Relaxed structures from a DFT study of these cases:
- the reaction N-H* + HfCl4 → N-HfCl3* + HCl on AlN(0001), with NH2 on three in four of the top Al atoms and NH3 on the rest
- HfCl4 adsorbed on AlN(0001), with NH2 on three in four of the top Al atoms and NH3 on the rest

They can include metastable forms and reference structures, such as a clean host or a free molecule. Learned potentials proposed many of the starting structures, and made any amorphous part.

A slab (Al48H36N60), relaxed in r2SCAN+rVV10 with the first 57 atoms held:
144
Lattice="10.7517 0 0 -5.3759 9.3113 0 0 0 30" pbc="T T F"
H 1.787 0.009 6
H -0.886 1.552 6
H 1.786 3.095 6
H 7.163 3.113 6
H 4.49 4.656 6
H 1.787 6.216 6
H 7.163 6.199 6
H -0.885 7.759 6
H 1.787 9.303 6
N 7.169 0.002 7.022
N 4.48 1.552 7.023
N 9.854 1.552 7.022
N 1.793 3.106 7.022
N 7.169 3.103 7.022
N -0.896 4.656 7.023
N 4.478 4.656 7.022
N -3.583 6.209 7.023
N 1.793 6.206 7.022
N -0.897 7.76 7.023
N 4.48 7.759 7.023
N -3.583 9.31 7.023
Al 3.621 0.063 7.587
Al 0.896 1.552 7.617
Al 6.199 1.552 7.587
Al 3.62 3.04 7.587
Al -1.755 3.167 7.587
Al 0.823 4.656 7.587
Al 6.272 4.656 7.617
Al -1.755 6.144 7.587
Al 3.62 6.271 7.587
Al 0.896 7.76 7.617
Al 6.199 7.759 7.587
Al 3.621 9.248 7.587
N 3.584 0 9.482
N 8.96 0 9.482
N 0.896 1.552 9.482
N 6.272 1.552 9.482
N -1.792 3.104 9.482
N 3.584 3.104 9.482
N 0.896 4.656 9.482
N 6.272 4.656 9.482
N -1.792 6.208 9.482
N 3.584 6.208 9.482
N -4.48 7.759 9.482
N 0.896 7.759 9.482
Al 1.792 0 10.07
Al 7.168 0 10.07
Al -0.896 1.552 10.07
Al 4.48 1.552 10.07
Al 1.792 3.104 10.07
Al 7.168 3.104 10.07
Al -0.896 4.656 10.07
Al 4.48 4.656 10.07
Al -3.584 6.208 10.07
Al 1.792 6.208 10.07
Al -0.896 7.759 10.07
Al 4.48 7.759 10.07
N 1.791 3.098 11.946
N 7.162 3.106 11.95
N 4.485 4.657 11.949
N 1.788 6.211 11.948
N 7.168 6.204 11.95
N -0.89 7.762 11.948
N 1.788 0.002 11.951
N -0.892 1.553 11.951
N 4.481 1.551 11.959
N -0.896 4.656 11.957
N 4.48 7.76 11.959
N 1.792 9.308 11.951
Al 8.958 0.007 12.567
Al 6.279 1.549 12.568
Al 0.896 1.553 12.582
Al 3.581 3.109 12.56
Al 8.952 3.1 12.561
Al 0.903 4.652 12.557
Al 6.273 4.657 12.583
Al -1.791 6.216 12.562
Al 3.578 6.203 12.559
Al -4.474 7.757 12.564
Al 0.897 7.76 12.582
Al -1.796 9.305 12.56
N 3.581 3.11 14.439
N 8.946 3.104 14.439
N 0.901 4.648 14.435
N -1.782 6.221 14.443
N 3.573 6.204 14.438
N -4.474 7.752 14.45
N -1.802 9.31 14.442
N 8.962 0.007 14.451
N 6.276 1.541 14.455
N 0.899 1.554 14.461
N 6.275 4.661 14.461
N 0.897 7.76 14.459
Al 4.478 1.555 14.959
Al -0.897 4.652 14.956
Al 4.48 7.757 14.974
Al 1.785 0.003 15.068
Al -0.895 1.559 15.083
Al 1.789 3.107 15.088
Al 7.156 3.103 15.097
Al 4.483 4.662 15.072
Al -3.57 6.199 15.081
Al 1.78 6.202 15.066
Al -0.889 7.777 15.083
Al 1.8 9.301 15.094
N 1.825 0.096 16.936
N -0.854 1.536 16.939
N 4.375 1.544 16.902
N 7.032 3.059 16.926
N 1.774 3.169 16.924
N -0.887 4.72 16.891
N 4.522 4.776 16.934
N -3.427 6.103 16.926
N 1.633 6.179 16.926
N 4.429 7.652 16.908
N -0.847 7.926 16.916
N 1.906 9.217 16.938
H 3.477 1.089 17.162
H -1.774 5.158 17.186
H -0.053 5.275 17.172
H 4.489 6.642 17.172
H 3.523 8.046 17.194
H 0.983 0.525 17.31
H 5.14 0.994 17.28
H -0.056 2.076 17.265
H 4.423 2.488 17.272
H -0.822 3.785 17.28
H 5.335 4.264 17.274
H 1.682 7.139 17.257
H 9.074 1.954 17.359
H 7.03 2.191 17.439
H 3.704 4.339 17.351
H 2.393 5.709 17.402
H -2.805 6.768 17.367
H 5.157 8.201 17.351
H -3.498 8.494 17.373
H 7.952 0.416 17.495
H 1.96 2.388 17.533
H 7.342 3.825 17.505
H 1.523 3.977 17.468
H 6.51 5.961 17.508
H -0.354 7.269 17.502
H -1.562 8.387 17.456
H 1.095 8.951 17.48

A slab (Al48H36N60), relaxed in r2SCAN+rVV10 with the first 57 atoms held:
144
Lattice="10.7517 0 0 -5.3759 9.3113 0 0 0 30" pbc="T T F"
H 1.787 0.009 6
H -0.886 1.552 6
H 1.786 3.095 6
H 7.163 3.113 6
H 4.49 4.656 6
H 1.787 6.216 6
H 7.163 6.199 6
H -0.885 7.759 6
H 1.787 9.303 6
N 7.169 0.002 7.022
N 4.48 1.552 7.023
N 9.854 1.552 7.022
N 1.793 3.106 7.022
N 7.169 3.103 7.022
N -0.896 4.656 7.023
N 4.478 4.656 7.022
N -3.583 6.209 7.023
N 1.793 6.206 7.022
N -0.897 7.76 7.023
N 4.48 7.759 7.023
N -3.583 9.31 7.023
Al 3.621 0.063 7.587
Al 0.896 1.552 7.617
Al 6.199 1.552 7.587
Al 3.62 3.04 7.587
Al -1.755 3.167 7.587
Al 0.823 4.656 7.587
Al 6.272 4.656 7.617
Al -1.755 6.144 7.587
Al 3.62 6.271 7.587
Al 0.896 7.76 7.617
Al 6.199 7.759 7.587
Al 3.621 9.248 7.587
N 3.584 0 9.482
N 8.96 0 9.482
N 0.896 1.552 9.482
N 6.272 1.552 9.482
N -1.792 3.104 9.482
N 3.584 3.104 9.482
N 0.896 4.656 9.482
N 6.272 4.656 9.482
N -1.792 6.208 9.482
N 3.584 6.208 9.482
N -4.48 7.759 9.482
N 0.896 7.759 9.482
Al 1.792 0 10.07
Al 7.168 0 10.07
Al -0.896 1.552 10.07
Al 4.48 1.552 10.07
Al 1.792 3.104 10.07
Al 7.168 3.104 10.07
Al -0.896 4.656 10.07
Al 4.48 4.656 10.07
Al -3.584 6.208 10.07
Al 1.792 6.208 10.07
Al -0.896 7.759 10.07
Al 4.48 7.759 10.07
N 1.788 3.1 11.946
N 7.167 3.11 11.948
N 4.485 4.654 11.948
N 1.791 6.212 11.949
N -0.891 7.755 11.95
N 1.789 9.31 11.95
N 1.791 0.004 11.951
N -0.892 1.55 11.95
N 4.481 1.552 11.957
N -0.897 4.656 11.959
N 7.165 6.206 11.951
N 4.481 7.76 11.959
Al 8.955 0.003 12.564
Al 0.897 1.553 12.582
Al 6.279 1.557 12.562
Al 3.578 3.108 12.557
Al 8.957 3.097 12.56
Al 0.902 4.656 12.56
Al 6.273 4.657 12.581
Al -1.798 6.212 12.568
Al 3.583 6.201 12.559
Al -4.473 7.761 12.566
Al 0.896 7.761 12.583
Al -1.792 9.303 12.562
N 8.951 0.002 14.45
N 6.279 1.568 14.443
N 3.575 3.104 14.435
N 8.963 3.095 14.442
N 0.903 4.656 14.44
N 3.587 6.197 14.438
N -1.785 9.299 14.44
N 0.896 1.555 14.461
N 6.272 4.657 14.459
N -1.803 6.206 14.454
N -4.475 7.765 14.45
N 0.9 7.764 14.46
Al 4.477 1.55 14.956
Al -0.891 4.656 14.96
Al 4.478 7.758 14.973
Al 1.797 0.004 15.083
Al 7.154 0.007 15.081
Al -0.89 1.548 15.069
Al 1.797 3.103 15.087
Al 7.18 3.119 15.082
Al 4.481 4.643 15.066
Al 1.797 6.214 15.072
Al 7.155 6.21 15.093
Al -0.891 7.748 15.096
N 1.759 0.026 16.939
N 6.998 0.08 16.926
N -0.829 1.629 16.937
N 4.531 1.595 16.892
N 1.864 3.106 16.923
N 7.29 3.237 16.915
N 4.534 4.507 16.927
N -0.851 4.559 16.903
N 1.876 6.304 16.934
N 7.03 6.263 16.937
N -0.862 7.613 16.925
N 4.422 7.661 16.907
H 5.353 1.045 17.188
H 4.596 2.595 17.171
H -0.79 3.554 17.161
H 5.213 7.064 17.184
H 3.517 7.217 17.177
H 1.829 0.989 17.262
H -0.029 1.125 17.309
H 3.688 1.189 17.282
H -1.715 4.938 17.28
H 5.346 5.02 17.258
H -0.064 5.081 17.276
H 1.022 6.747 17.273
H 7.269 0.946 17.373
H 9.113 1.211 17.379
H 8.046 2.838 17.448
H 3.752 4.94 17.402
H 1.909 5.378 17.352
H -1.619 7.188 17.437
H 4.55 8.563 17.351
H -2.839 8.836 17.355
H 1.092 2.906 17.538
H 2.686 3.326 17.461
H 6.474 3.324 17.503
H 7.208 5.426 17.477
H -3.614 7.097 17.494
H -0.36 8.273 17.5
H 1.902 8.61 17.503

A slab (Al48Cl3H35HfN60), relaxed in r2SCAN+rVV10 with the first 57 atoms held:
147
Lattice="10.7517 0 0 -5.3759 9.3113 0 0 0 30" pbc="T T F"
H 1.787 0.009 6
H -0.886 1.552 6
H 1.786 3.095 6
H 7.163 3.113 6
H 4.49 4.656 6
H 1.787 6.216 6
H 7.163 6.199 6
H -0.885 7.759 6
H 1.787 9.303 6
N 7.169 0.002 7.022
N 4.48 1.552 7.023
N 9.854 1.552 7.022
N 1.793 3.106 7.022
N 7.169 3.103 7.022
N -0.896 4.656 7.023
N 4.478 4.656 7.022
N -3.583 6.209 7.023
N 1.793 6.206 7.022
N -0.897 7.76 7.023
N 4.48 7.759 7.023
N -3.583 9.31 7.023
Al 3.621 0.063 7.587
Al 0.896 1.552 7.617
Al 6.199 1.552 7.587
Al 3.62 3.04 7.587
Al -1.755 3.167 7.587
Al 0.823 4.656 7.587
Al 6.272 4.656 7.617
Al -1.755 6.144 7.587
Al 3.62 6.271 7.587
Al 0.896 7.76 7.617
Al 6.199 7.759 7.587
Al 3.621 9.248 7.587
N 3.584 0 9.482
N 8.96 0 9.482
N 0.896 1.552 9.482
N 6.272 1.552 9.482
N -1.792 3.104 9.482
N 3.584 3.104 9.482
N 0.896 4.656 9.482
N 6.272 4.656 9.482
N -1.792 6.208 9.482
N 3.584 6.208 9.482
N -4.48 7.759 9.482
N 0.896 7.759 9.482
Al 1.792 0 10.07
Al 7.168 0 10.07
Al -0.896 1.552 10.07
Al 4.48 1.552 10.07
Al 1.792 3.104 10.07
Al 7.168 3.104 10.07
Al -0.896 4.656 10.07
Al 4.48 4.656 10.07
Al -3.584 6.208 10.07
Al 1.792 6.208 10.07
Al -0.896 7.759 10.07
Al 4.48 7.759 10.07
N 7.166 0.002 11.949
N 4.486 4.658 11.948
N 1.793 6.211 11.94
N -0.896 7.759 11.947
N 1.789 0.003 11.954
N -0.892 1.549 11.955
N 4.478 1.555 11.956
N 1.787 3.097 11.95
N 7.167 3.108 11.952
N -0.896 4.651 11.956
N 7.167 6.204 11.95
N 4.483 7.761 11.961
Al 8.957 0.003 12.567
Al 0.894 1.55 12.592
Al 6.273 1.558 12.563
Al 3.579 3.114 12.56
Al 8.957 3.094 12.571
Al 0.904 4.659 12.558
Al 6.274 4.657 12.585
Al -1.794 6.206 12.558
Al 3.581 6.203 12.563
Al -4.472 7.757 12.573
Al 0.898 7.758 12.557
Al -1.795 9.31 12.559
N 6.264 1.561 14.449
N 3.577 3.121 14.437
N 0.907 4.668 14.431
N -1.784 6.203 14.44
N 3.581 6.205 14.441
N 0.894 7.763 14.42
N -1.789 9.309 14.445
N 0.893 1.546 14.478
N 8.96 3.09 14.457
N 6.279 4.66 14.462
N -4.47 7.756 14.46
N 3.568 9.308 14.457
Al 4.469 1.561 14.981
Al -0.883 4.648 14.972
Al -0.878 7.754 15.024
Al 4.472 7.756 14.986
Al 1.766 9.305 15.042
Al 9.85 1.542 15.106
Al 1.786 3.115 15.067
Al 7.171 3.112 15.097
Al 4.486 4.663 15.07
Al -3.572 6.209 15.098
Al 1.791 6.229 15.093
Al -3.579 9.309 15.094
N 7.072 0.009 16.934
N 4.358 1.785 16.885
N 1.854 3.036 16.917
N 7.307 3.155 16.927
N -0.744 4.595 16.894
N 4.604 4.664 16.91
N -3.397 6.163 16.94
N 1.748 6.364 16.922
N 4.64 7.688 16.906
N -0.847 7.756 16.916
N -3.656 9.246 16.945
N -0.809 1.578 16.957
H 3.36 2.07 17.078
H 4.812 2.693 17.055
H 4.803 6.695 17.12
H 8.044 0.011 17.232
H 6.768 0.93 17.248
H -0.691 3.607 17.189
H 0.125 5.062 17.19
H -1.575 7.079 17.192
H 5.477 8.248 17.161
H -1.258 8.633 17.224
H -0.063 0.994 17.325
H 1.021 2.635 17.335
H 7.359 5.197 17.269
H 8.146 2.868 17.401
H 1.999 3.908 17.412
H 5.479 4.892 17.358
H -1.507 5.036 17.402
H 2.556 5.92 17.355
H -3.172 8.506 17.433
H 1.907 0.78 17.471
H 4.665 1.157 17.64
H 9.164 1.435 17.582
H 6.572 3.191 17.615
H 3.916 4.457 17.618
H -3.86 6.721 17.639
H 3.893 7.942 17.553
Hf 0.925 7.632 18.318
Cl 5.152 0.237 19.491
Cl 2.975 7.919 19.603
Cl -0.149 5.998 19.714
